Relaxed structures from a DFT study of the etch step (*Ge)GeHCl2 + HF(g) → *GeH + GeHCl2F(g) (HF breaking the last Ge-Ge back bond) on Ge(111), with one H on each top Ge atom

They can include metastable forms, forms that only their symmetry keeps from distorting, and reference structures, such as a clean host or a free molecule. Many lattices were held, and may come from another functional. Learned potentials proposed many of the starting structures, and made any amorphous part.

A slab (2 Cl, 55 Ge and 18 H atoms), relaxed in r2SCAN+rVV10 with the first 27 atoms held:
75
Lattice="11.9997 0 0 -5.9999 10.3921 0 0 0 25" pbc="T T F"
H 0 0 6
H 4 0 6
H 8 0 6
H -2 3.464 6
H 2 3.464 6
H 6 3.464 6
H -4 6.928 6
H 0 6.928 6
H 4 6.928 6
Ge 0 0 7.541
Ge 4 0 7.541
Ge 8 0 7.541
Ge -2 3.464 7.541
Ge 2 3.464 7.541
Ge 6 3.464 7.541
Ge -4 6.928 7.541
Ge 0 6.928 7.541
Ge 4 6.928 7.541
Ge 0 2.309 8.358
Ge 4 2.309 8.358
Ge 8 2.309 8.358
Ge -2 5.773 8.358
Ge 2 5.773 8.358
Ge 6 5.773 8.358
Ge -4 9.237 8.358
Ge 0 9.237 8.358
Ge 4 9.237 8.358
Ge 0.007 2.319 10.797
Ge 4.005 2.318 10.789
Ge 8.01 2.321 10.796
Ge -1.994 5.781 10.796
Ge 2.007 5.784 10.798
Ge 6.011 5.788 10.801
Ge -3.994 9.247 10.799
Ge 0.005 9.242 10.789
Ge 4.011 9.25 10.802
Ge 2.009 1.165 11.612
Ge 6.007 1.16 11.589
Ge 10.01 1.165 11.624
Ge 0.008 4.629 11.616
Ge 4.012 4.627 11.609
Ge 8.008 4.629 11.623
Ge -1.992 8.09 11.611
Ge 2.009 8.095 11.613
Ge 6.009 8.094 11.638
Ge 5.999 1.158 14.018
Ge 2.004 1.158 14.053
Ge 10.003 1.159 14.071
Ge 0.001 4.624 14.059
Ge 4.009 4.605 14.055
Ge 8.001 4.623 14.069
Ge -1.997 8.091 14.051
Ge 1.989 8.104 14.06
Ge 6.028 8.099 14.094
Ge 4.01 0.008 14.832
Ge 7.989 0.021 14.843
Ge 6.01 3.447 14.841
Ge 2 3.466 14.84
Ge -0.001 6.931 14.844
Ge 4 6.931 14.809
Ge 0.01 0.02 14.868
Ge -1.997 3.469 14.85
Ge -3.975 6.927 14.869
H 0.048 0.042 16.412
H 4.026 0.012 16.382
H 7.936 0.043 16.387
H 6.007 3.382 16.384
H -1.989 3.471 16.4
H 2.008 3.461 16.39
H -3.933 6.942 16.413
H 0 6.934 16.395
Ge 3.871 6.849 17.236
H 2.674 6.156 17.909
Cl 5.632 5.866 18.041
Cl 3.906 8.862 18.048

A slab (2 Cl, 55 Ge and 18 H atoms), relaxed in r2SCAN+rVV10 with the first 27 atoms held:
75
Lattice="11.9997 0 0 -5.9999 10.3921 0 0 0 25" pbc="T T F"
H 0 0 6
H 4 0 6
H 8 0 6
H -2 3.464 6
H 2 3.464 6
H 6 3.464 6
H -4 6.928 6
H 0 6.928 6
H 4 6.928 6
Ge 0 0 7.541
Ge 4 0 7.541
Ge 8 0 7.541
Ge -2 3.464 7.541
Ge 2 3.464 7.541
Ge 6 3.464 7.541
Ge -4 6.928 7.541
Ge 0 6.928 7.541
Ge 4 6.928 7.541
Ge 0 2.309 8.358
Ge 4 2.309 8.358
Ge 8 2.309 8.358
Ge -2 5.773 8.358
Ge 2 5.773 8.358
Ge 6 5.773 8.358
Ge -4 9.237 8.358
Ge 0 9.237 8.358
Ge 4 9.237 8.358
Ge -0.015 2.306 10.796
Ge 3.991 2.306 10.789
Ge 7.987 2.307 10.797
Ge -2.011 5.771 10.797
Ge 1.988 5.768 10.801
Ge 5.989 5.772 10.799
Ge -4.008 9.234 10.79
Ge -0.008 9.233 10.799
Ge 3.986 9.234 10.801
Ge 1.992 1.151 11.593
Ge 5.989 1.152 11.613
Ge 9.987 1.151 11.621
Ge -0.011 4.614 11.622
Ge 3.991 4.611 11.615
Ge 7.99 4.616 11.617
Ge -2.01 8.08 11.615
Ge 1.991 8.076 11.63
Ge 5.993 8.083 11.613
Ge 1.994 1.157 14.022
Ge 5.99 1.153 14.054
Ge 9.994 1.154 14.066
Ge -0.002 4.622 14.068
Ge 3.994 4.596 14.062
Ge 7.999 4.617 14.061
Ge -2.005 8.087 14.056
Ge 1.974 8.095 14.085
Ge 6.013 8.1 14.059
Ge 0.008 0.017 14.845
Ge 3.986 0.006 14.833
Ge 1.991 3.447 14.845
Ge -2 3.463 14.848
Ge 6.005 3.458 14.849
Ge -3.999 6.925 14.845
Ge 4.001 6.926 14.8
Ge 7.99 0.015 14.862
Ge -0.019 6.927 14.866
H 0.068 0.04 16.388
H 3.98 0.012 16.382
H 7.963 0.034 16.407
H 2 3.386 16.387
H 6.005 3.453 16.399
H 9.999 3.464 16.397
H -3.996 6.929 16.395
H -0.048 6.944 16.411
Ge 4.134 6.854 17.225
H 5.335 6.162 17.891
Cl 2.378 5.873 18.045
Cl 4.111 8.866 18.043

A slab (2 Cl, 55 Ge and 18 H atoms), relaxed in r2SCAN+rVV10 with the first 27 atoms held:
75
Lattice="11.9997 0 0 -5.9999 10.3921 0 0 0 25" pbc="T T F"
H 0 0 6
H 4 0 6
H 8 0 6
H -2 3.464 6
H 2 3.464 6
H 6 3.464 6
H -4 6.928 6
H 0 6.928 6
H 4 6.928 6
Ge 0 0 7.541
Ge 4 0 7.541
Ge 8 0 7.541
Ge -2 3.464 7.541
Ge 2 3.464 7.541
Ge 6 3.464 7.541
Ge -4 6.928 7.541
Ge 0 6.928 7.541
Ge 4 6.928 7.541
Ge 0 2.309 8.358
Ge 4 2.309 8.358
Ge 8 2.309 8.358
Ge -2 5.773 8.358
Ge 2 5.773 8.358
Ge 6 5.773 8.358
Ge -4 9.237 8.358
Ge 0 9.237 8.358
Ge 4 9.237 8.358
Ge 0.005 2.309 10.793
Ge 4.004 2.314 10.797
Ge 7.999 2.312 10.794
Ge -1.998 5.773 10.794
Ge 2.004 5.774 10.798
Ge 6.002 5.777 10.803
Ge -3.997 9.238 10.797
Ge -0.001 9.24 10.794
Ge 4.005 9.24 10.798
Ge 2.007 1.155 11.609
Ge 6.003 1.155 11.618
Ge 10.002 1.158 11.608
Ge 0.003 4.619 11.609
Ge 4.004 4.621 11.631
Ge 8.004 4.619 11.617
Ge -1.996 8.081 11.617
Ge 2.002 8.086 11.605
Ge 6.004 8.084 11.631
Ge 2.009 1.16 14.045
Ge 10.008 1.162 14.049
Ge 1.996 8.095 14.047
Ge 6.004 1.158 14.061
Ge 0.005 4.621 14.05
Ge 4.006 4.602 14.086
Ge 8.006 4.621 14.058
Ge -1.995 8.089 14.059
Ge 6.028 8.1 14.086
Ge 0.011 0.025 14.848
Ge 4.004 0.004 14.847
Ge 8.012 0.008 14.842
Ge -1.992 3.468 14.841
Ge 1.992 3.457 14.849
Ge 0.006 6.927 14.839
Ge 4.006 6.935 14.819
Ge 6.021 3.46 14.862
Ge -3.979 6.921 14.863
H 4.001 0.007 16.396
H 8.022 0 16.393
H 0.021 0.07 16.391
H 1.957 3.427 16.393
H 6.044 3.446 16.408
H -1.985 3.464 16.39
H -3.954 6.908 16.408
H 0.019 6.923 16.39
Ge 3.847 7.031 17.255
H 2.628 7.733 17.877
Cl 3.85 5.035 18.11
Cl 5.579 8.018 18.115

A slab (2 Cl, 55 Ge and 18 H atoms), relaxed in r2SCAN+rVV10 with the first 27 atoms held:
75
Lattice="11.9997 0 0 -5.9999 10.3921 0 0 0 27.5" pbc="T T F"
H 0 0 6
H 4 0 6
H 8 0 6
H -2 3.464 6
H 2 3.464 6
H 6 3.464 6
H -4 6.928 6
H 0 6.928 6
H 4 6.928 6
Ge 0 0 7.541
Ge 4 0 7.541
Ge 8 0 7.541
Ge -2 3.464 7.541
Ge 2 3.464 7.541
Ge 6 3.464 7.541
Ge -4 6.928 7.541
Ge 0 6.928 7.541
Ge 4 6.928 7.541
Ge 0 2.309 8.358
Ge 4 2.309 8.358
Ge 8 2.309 8.358
Ge -2 5.773 8.358
Ge 2 5.773 8.358
Ge 6 5.773 8.358
Ge -4 9.237 8.358
Ge 0 9.237 8.358
Ge 4 9.237 8.358
Ge -0.005 2.307 10.795
Ge 3.998 2.309 10.788
Ge 8.004 2.309 10.796
Ge -2.002 5.77 10.795
Ge 1.998 5.771 10.797
Ge 6.004 5.775 10.801
Ge -4.004 9.236 10.797
Ge -0.002 9.236 10.787
Ge 4.003 9.237 10.8
Ge 2 1.156 11.604
Ge 6 1.154 11.591
Ge 10 1.151 11.629
Ge -0.001 4.615 11.613
Ge 4.004 4.616 11.608
Ge 8.002 4.616 11.626
Ge -1.999 8.082 11.604
Ge 2 8.083 11.605
Ge 6 8.081 11.637
Ge 2.001 1.15 14.043
Ge 5.997 1.151 14.022
Ge -2 8.085 14.043
Ge 1.986 8.096 14.049
Ge 9.999 1.152 14.077
Ge 0 4.613 14.056
Ge 4.009 4.593 14.053
Ge 8.003 4.617 14.072
Ge 6.021 8.091 14.093
Ge 4.006 0.001 14.826
Ge 7.985 0.011 14.845
Ge 6.012 3.441 14.845
Ge 2.001 3.454 14.839
Ge -0.003 6.923 14.834
Ge 3.994 6.92 14.799
Ge 0.008 0.013 14.867
Ge -1.995 3.462 14.857
Ge -3.978 6.923 14.864
H 0.055 0.038 16.411
H 4.018 0.004 16.376
H 7.93 0.028 16.388
H 2.009 3.448 16.39
H 6.007 3.378 16.388
H -1.985 3.467 16.406
H -3.931 6.941 16.408
H 0.001 6.931 16.385
Ge 3.874 6.85 17.223
H 2.683 6.163 17.899
Cl 5.631 5.867 18.026
Cl 3.912 8.861 18.031

A slab (2 Cl, 1 F, 55 Ge and 19 H atoms), relaxed in r2SCAN+rVV10 with the first 27 atoms held:
77
Lattice="11.9997 0 0 -5.9999 10.3921 0 0 0 27.5" pbc="T T F"
H 0 0 6
H 4 0 6
H 8 0 6
H -2 3.464 6
H 2 3.464 6
H 6 3.464 6
H -4 6.928 6
H 0 6.928 6
H 4 6.928 6
Ge 0 0 7.541
Ge 4 0 7.541
Ge 8 0 7.541
Ge -2 3.464 7.541
Ge 2 3.464 7.541
Ge 6 3.464 7.541
Ge -4 6.928 7.541
Ge 0 6.928 7.541
Ge 4 6.928 7.541
Ge 0 2.309 8.358
Ge 4 2.309 8.358
Ge 8 2.309 8.358
Ge -2 5.773 8.358
Ge 2 5.773 8.358
Ge 6 5.773 8.358
Ge -4 9.237 8.358
Ge 0 9.237 8.358
Ge 4 9.237 8.358
Ge 0.002 2.31 10.795
Ge 4.003 2.311 10.789
Ge 7.999 2.31 10.788
Ge -1.998 5.773 10.796
Ge 1.998 5.769 10.799
Ge 6.006 5.782 10.802
Ge -3.996 9.239 10.8
Ge 0.001 9.235 10.789
Ge 4.01 9.236 10.802
Ge 2.007 1.159 11.611
Ge 6.001 1.15 11.596
Ge 9.999 1.157 11.604
Ge 0 4.616 11.625
Ge 4.007 4.619 11.609
Ge 8.004 4.615 11.611
Ge -1.994 8.081 11.615
Ge 2.005 8.082 11.606
Ge 6.01 8.086 11.649
Ge 5.991 1.14 14.029
Ge 9.999 1.158 14.042
Ge 8.004 4.613 14.05
Ge 2.009 1.157 14.052
Ge -0.001 4.616 14.071
Ge 4.014 4.591 14.057
Ge -2 8.083 14.057
Ge 1.987 8.095 14.053
Ge 6.046 8.102 14.11
Ge 0.002 0.037 14.85
Ge 7.997 0.014 14.836
Ge 6.02 3.435 14.835
Ge 9.998 3.458 14.85
Ge 4.011 6.928 14.784
Ge 2.002 3.462 14.85
Ge -3.967 6.902 14.873
Ge -0.002 6.926 14.852
Ge -1.999 10.388 14.853
H 4.02 0.005 16.4
H 7.972 0.022 16.382
H 0.002 0.139 16.386
H 6.022 3.377 16.377
H 9.991 3.447 16.398
H 2.016 3.466 16.4
H -3.918 6.865 16.412
H 0 6.932 16.401
Ge 3.883 6.846 17.21
F -4.72 8.832 17.85
H 2.63 6.305 17.907
H 6.36 8.815 18.01
Cl 5.546 5.755 18.055
Cl 4.117 8.862 18.056

A slab (2 Cl, 1 F, 55 Ge and 19 H atoms), relaxed in r2SCAN+rVV10 with the first 27 atoms held:
77
Lattice="11.9997 0 0 -5.9999 10.3921 0 0 0 27.5" pbc="T T F"
H 0 0 6
H 4 0 6
H 8 0 6
H -2 3.464 6
H 2 3.464 6
H 6 3.464 6
H -4 6.928 6
H 0 6.928 6
H 4 6.928 6
Ge 0 0 7.541
Ge 4 0 7.541
Ge 8 0 7.541
Ge -2 3.464 7.541
Ge 2 3.464 7.541
Ge 6 3.464 7.541
Ge -4 6.928 7.541
Ge 0 6.928 7.541
Ge 4 6.928 7.541
Ge 0 2.309 8.358
Ge 4 2.309 8.358
Ge 8 2.309 8.358
Ge -2 5.773 8.358
Ge 2 5.773 8.358
Ge 6 5.773 8.358
Ge -4 9.237 8.358
Ge 0 9.237 8.358
Ge 4 9.237 8.358
Ge -0.002 2.314 10.796
Ge 4.003 2.312 10.795
Ge 8 2.309 10.793
Ge -1.996 5.77 10.797
Ge 2.001 5.773 10.806
Ge 5.999 5.768 10.796
Ge -3.998 9.237 10.783
Ge 0.005 9.236 10.797
Ge 3.995 9.237 10.796
Ge 2.001 1.152 11.593
Ge 6.003 1.154 11.613
Ge 10.001 1.154 11.612
Ge 0.004 4.619 11.638
Ge 4.001 4.617 11.635
Ge 8.003 4.617 11.613
Ge -2 8.083 11.597
Ge 2.002 8.079 11.638
Ge 6.004 8.083 11.591
Ge 2.004 1.138 14.028
Ge -2.01 8.091 14.034
Ge 6.018 8.091 14.024
Ge 6.004 1.153 14.056
Ge 10 1.156 14.055
Ge 0.001 4.617 14.09
Ge 4.008 4.615 14.085
Ge 8.002 4.615 14.057
Ge 2.007 8.084 14.091
Ge 0.004 -0.001 14.829
Ge 4.003 0 14.837
Ge 2.006 3.43 14.836
Ge -3.997 6.926 14.833
Ge -0.021 6.943 14.842
Ge 4.037 6.939 14.827
Ge 8.005 0.005 14.859
Ge 6.011 3.457 14.86
Ge 9.998 3.459 14.859
H 8.009 0.02 16.407
H 2.007 3.323 16.384
H 6.025 3.449 16.409
H 9.988 3.447 16.409
H -4.002 6.942 16.382
H -0.104 6.983 16.392
H 4.133 6.981 16.366
H -5.978 10.38 16.378
H -2.007 10.39 16.387
H 1.954 5.705 16.708
Ge 2.212 5.83 18.19
F 3.75 5.144 18.564
Cl 2.271 7.854 18.817
Cl 0.784 4.75 19.321

A slab (2 Cl, 1 F, 55 Ge and 19 H atoms), relaxed in r2SCAN+rVV10 with the first 27 atoms held:
77
Lattice="11.9997 0 0 -5.9999 10.3921 0 0 0 27.5" pbc="T T F"
H 0 0 6
H 4 0 6
H 8 0 6
H -2 3.464 6
H 2 3.464 6
H 6 3.464 6
H -4 6.928 6
H 0 6.928 6
H 4 6.928 6
Ge 0 0 7.541
Ge 4 0 7.541
Ge 8 0 7.541
Ge -2 3.464 7.541
Ge 2 3.464 7.541
Ge 6 3.464 7.541
Ge -4 6.928 7.541
Ge 0 6.928 7.541
Ge 4 6.928 7.541
Ge 0 2.309 8.358
Ge 4 2.309 8.358
Ge 8 2.309 8.358
Ge -2 5.773 8.358
Ge 2 5.773 8.358
Ge 6 5.773 8.358
Ge -4 9.237 8.358
Ge 0 9.237 8.358
Ge 4 9.237 8.358
Ge 0.001 2.313 10.795
Ge 4 2.313 10.796
Ge 7.998 2.307 10.79
Ge -1.998 5.77 10.794
Ge 2 5.77 10.799
Ge 6.003 5.775 10.8
Ge -3.997 9.242 10.79
Ge 0 9.237 10.788
Ge 4.005 9.237 10.798
Ge 2.002 1.156 11.611
Ge 6 1.152 11.607
Ge 10 1.155 11.606
Ge 0.003 4.618 11.628
Ge 4.004 4.621 11.627
Ge 8.002 4.614 11.61
Ge -1.998 8.082 11.594
Ge 2.001 8.081 11.604
Ge 6.01 8.085 11.62
Ge 5.996 1.148 14.047
Ge 2.007 1.152 14.049
Ge 10.004 1.155 14.045
Ge -1.988 8.087 14.026
Ge 1.983 8.088 14.05
Ge 0.004 4.616 14.075
Ge 4.008 4.589 14.082
Ge 8.006 4.614 14.05
Ge 6.044 8.102 14.071
Ge 8.005 0.005 14.834
Ge 10.001 3.458 14.848
Ge -3.961 6.917 14.836
Ge -0.01 6.928 14.848
Ge 4.016 6.932 14.775
Ge -1.997 10.383 14.843
Ge 0.004 0.021 14.853
Ge 1.997 3.449 14.862
Ge 6.023 3.447 14.855
H -0.012 0.046 16.396
H 2.003 3.404 16.406
H 6.031 3.409 16.4
H 9.994 3.449 16.397
H -3.883 6.903 16.376
H -0.051 6.968 16.391
H -1.992 10.371 16.39
H 2.005 10.39 16.385
Ge 3.986 7.093 17.197
H 4.018 8.46 17.888
Cl 2.296 6.043 18.041
F -4.872 8.788 17.999
Cl 5.734 6.062 18.058
H 6.834 7.907 18.126

A slab (2 Cl, 1 F, 55 Ge and 19 H atoms), relaxed in r2SCAN+rVV10 with the first 27 atoms held:
77
Lattice="11.9997 0 0 -5.9999 10.3921 0 0 0 27.5" pbc="T T F"
H 0 0 6
H 4 0 6
H 8 0 6
H -2 3.464 6
H 2 3.464 6
H 6 3.464 6
H -4 6.928 6
H 0 6.928 6
H 4 6.928 6
Ge 0 0 7.541
Ge 4 0 7.541
Ge 8 0 7.541
Ge -2 3.464 7.541
Ge 2 3.464 7.541
Ge 6 3.464 7.541
Ge -4 6.928 7.541
Ge 0 6.928 7.541
Ge 4 6.928 7.541
Ge 0 2.309 8.358
Ge 4 2.309 8.358
Ge 8 2.309 8.358
Ge -2 5.773 8.358
Ge 2 5.773 8.358
Ge 6 5.773 8.358
Ge -4 9.237 8.358
Ge 0 9.237 8.358
Ge 4 9.237 8.358
Ge 0.001 2.311 10.794
Ge 4.001 2.312 10.789
Ge 8 2.308 10.788
Ge -1.998 5.772 10.795
Ge 2.003 5.772 10.797
Ge 6.006 5.779 10.8
Ge -3.998 9.239 10.799
Ge -0.001 9.235 10.788
Ge 4.01 9.235 10.799
Ge 2.006 1.16 11.609
Ge 6 1.15 11.594
Ge 9.999 1.153 11.605
Ge 0.004 4.618 11.615
Ge 4.008 4.618 11.612
Ge 8.004 4.615 11.609
Ge -1.997 8.082 11.616
Ge 2.003 8.084 11.602
Ge 6.009 8.083 11.645
Ge 5.997 1.139 14.026
Ge 2.012 1.158 14.047
Ge 10 1.154 14.042
Ge 8.007 4.616 14.047
Ge 1.987 8.092 14.045
Ge 0.005 4.615 14.059
Ge 4.021 4.586 14.06
Ge -2 8.083 14.059
Ge 6.044 8.102 14.104
Ge 0.007 0.036 14.849
Ge 8 0.008 14.833
Ge 6.03 3.432 14.838
Ge -1.996 3.459 14.838
Ge 2.005 3.46 14.849
Ge -0.001 6.924 14.843
Ge 4.009 6.925 14.773
Ge -1.995 10.39 14.85
Ge -3.971 6.904 14.877
H 4.019 0.01 16.396
H 7.971 0.018 16.381
H 0.017 0.131 16.386
H 6.037 3.369 16.381
H 2.014 3.455 16.4
H 10.003 3.454 16.387
H -3.934 6.871 16.417
H 0.012 6.93 16.393
Ge 3.865 6.847 17.197
H 2.592 6.347 17.888
F -4.716 8.851 17.886
Cl 5.487 5.7 18.049
H 6.362 8.819 18.041
Cl 4.152 8.854 18.055

A slab (2 Cl, 1 F, 55 Ge and 19 H atoms), relaxed in r2SCAN+rVV10 with the first 27 atoms held:
77
Lattice="11.9997 0 0 -5.9999 10.3921 0 0 0 27.5" pbc="T T F"
H 0 0 6
H 4 0 6
H 8 0 6
H -2 3.464 6
H 2 3.464 6
H 6 3.464 6
H -4 6.928 6
H 0 6.928 6
H 4 6.928 6
Ge 0 0 7.541
Ge 4 0 7.541
Ge 8 0 7.541
Ge -2 3.464 7.541
Ge 2 3.464 7.541
Ge 6 3.464 7.541
Ge -4 6.928 7.541
Ge 0 6.928 7.541
Ge 4 6.928 7.541
Ge 0 2.309 8.358
Ge 4 2.309 8.358
Ge 8 2.309 8.358
Ge -2 5.773 8.358
Ge 2 5.773 8.358
Ge 6 5.773 8.358
Ge -4 9.237 8.358
Ge 0 9.237 8.358
Ge 4 9.237 8.358
Ge 0 2.305 10.785
Ge 4.005 2.307 10.798
Ge 7.994 2.305 10.794
Ge -2.004 5.775 10.794
Ge 2 5.77 10.795
Ge 5.996 5.774 10.8
Ge -3.996 9.231 10.798
Ge -0.009 9.242 10.797
Ge 4.003 9.233 10.795
Ge 2.002 1.151 11.596
Ge 6.002 1.152 11.639
Ge 10 1.152 11.596
Ge -0.003 4.612 11.593
Ge 3.999 4.616 11.627
Ge 7.998 4.614 11.607
Ge -1.997 8.078 11.635
Ge 1.994 8.083 11.596
Ge 6.003 8.081 11.63
Ge 2.01 1.144 14.028
Ge 10.007 1.156 14.031
Ge 0 4.603 14.025
Ge 7.998 4.614 14.047
Ge 1.981 8.092 14.039
Ge 5.998 1.148 14.09
Ge 3.995 4.585 14.082
Ge -1.996 8.08 14.084
Ge 6.026 8.098 14.085
Ge 0.007 0.025 14.842
Ge 8.022 0.007 14.841
Ge 1.979 3.439 14.839
Ge -1.999 3.46 14.826
Ge 0.005 6.897 14.835
Ge 3.998 6.927 14.779
Ge 6.014 3.46 14.868
Ge -3.988 6.91 14.866
Ge -2.007 10.389 14.866
H 3.942 0.021 16.408
H 8.097 0.015 16.387
H 0.016 0.075 16.385
H 1.939 3.41 16.382
H -1.984 3.454 16.375
H 6.036 3.471 16.414
H 0.036 6.827 16.382
H 8.019 6.888 16.412
Ge 3.803 7.047 17.206
F 0.045 9.207 17.593
H 0.828 8.733 17.743
H 2.561 7.783 17.76
Cl 3.717 5.095 18.132
Cl 5.476 8.058 18.129

A slab (2 Cl, 1 F, 55 Ge and 19 H atoms), relaxed in r2SCAN+rVV10 with the first 27 atoms held:
77
Lattice="11.9997 0 0 -5.9999 10.3921 0 0 0 27.5" pbc="T T F"
H 0 0 6
H 4 0 6
H 8 0 6
H -2 3.464 6
H 2 3.464 6
H 6 3.464 6
H -4 6.928 6
H 0 6.928 6
H 4 6.928 6
Ge 0 0 7.541
Ge 4 0 7.541
Ge 8 0 7.541
Ge -2 3.464 7.541
Ge 2 3.464 7.541
Ge 6 3.464 7.541
Ge -4 6.928 7.541
Ge 0 6.928 7.541
Ge 4 6.928 7.541
Ge 0 2.309 8.358
Ge 4 2.309 8.358
Ge 8 2.309 8.358
Ge -2 5.773 8.358
Ge 2 5.773 8.358
Ge 6 5.773 8.358
Ge -4 9.237 8.358
Ge 0 9.237 8.358
Ge 4 9.237 8.358
Ge -0.004 2.306 10.796
Ge 3.995 2.309 10.789
Ge 8 2.304 10.791
Ge -1.999 5.77 10.794
Ge 1.998 5.772 10.798
Ge 6.005 5.775 10.801
Ge -3.999 9.237 10.797
Ge 0.003 9.238 10.787
Ge 4.01 9.236 10.801
Ge 1.999 1.155 11.612
Ge 5.996 1.154 11.594
Ge 9.998 1.152 11.622
Ge 0.001 4.614 11.618
Ge 4.002 4.617 11.609
Ge 8.003 4.609 11.61
Ge -1.993 8.082 11.601
Ge 2.005 8.084 11.607
Ge 6.008 8.08 11.643
Ge 5.984 1.147 14.027
Ge 8.006 4.606 14.047
Ge -1.992 8.085 14.039
Ge 1.997 1.147 14.053
Ge 9.998 1.149 14.065
Ge 0.001 4.613 14.062
Ge 4.006 4.587 14.057
Ge 1.988 8.099 14.054
Ge 6.042 8.098 14.103
Ge 7.982 0.018 14.838
Ge 6.015 3.442 14.841
Ge 10.002 3.457 14.85
Ge -3.96 6.903 14.845
Ge 0 6.925 14.84
Ge 4.009 6.922 14.782
Ge -2.003 10.385 14.844
Ge -0.001 0.02 14.874
Ge 1.997 3.451 14.851
H 7.926 0.042 16.381
H 0.013 0.065 16.412
H 2.005 3.438 16.402
H 6.014 3.407 16.387
H -1.999 3.464 16.399
H -3.866 6.868 16.381
H 0.001 6.935 16.39
H -1.989 10.381 16.391
Ge 3.899 6.867 17.209
H 2.824 6.048 17.932
F -4.627 8.85 17.918
Cl 5.783 6.1 18.049
Cl 3.778 8.861 18.033
H 6.874 8.073 18.061

A free molecule (2 Cl, 1 F, 1 Ge and 1 H atoms), relaxed in r2SCAN+rVV10:
5
pbc="F F F"
Ge -0.047 -0.068 -0.111
H -0.796 -1.003 -1.036
Cl 1.067 -1.11 1.357
Cl -1.317 1.344 0.82
F 1.094 0.836 -1.03
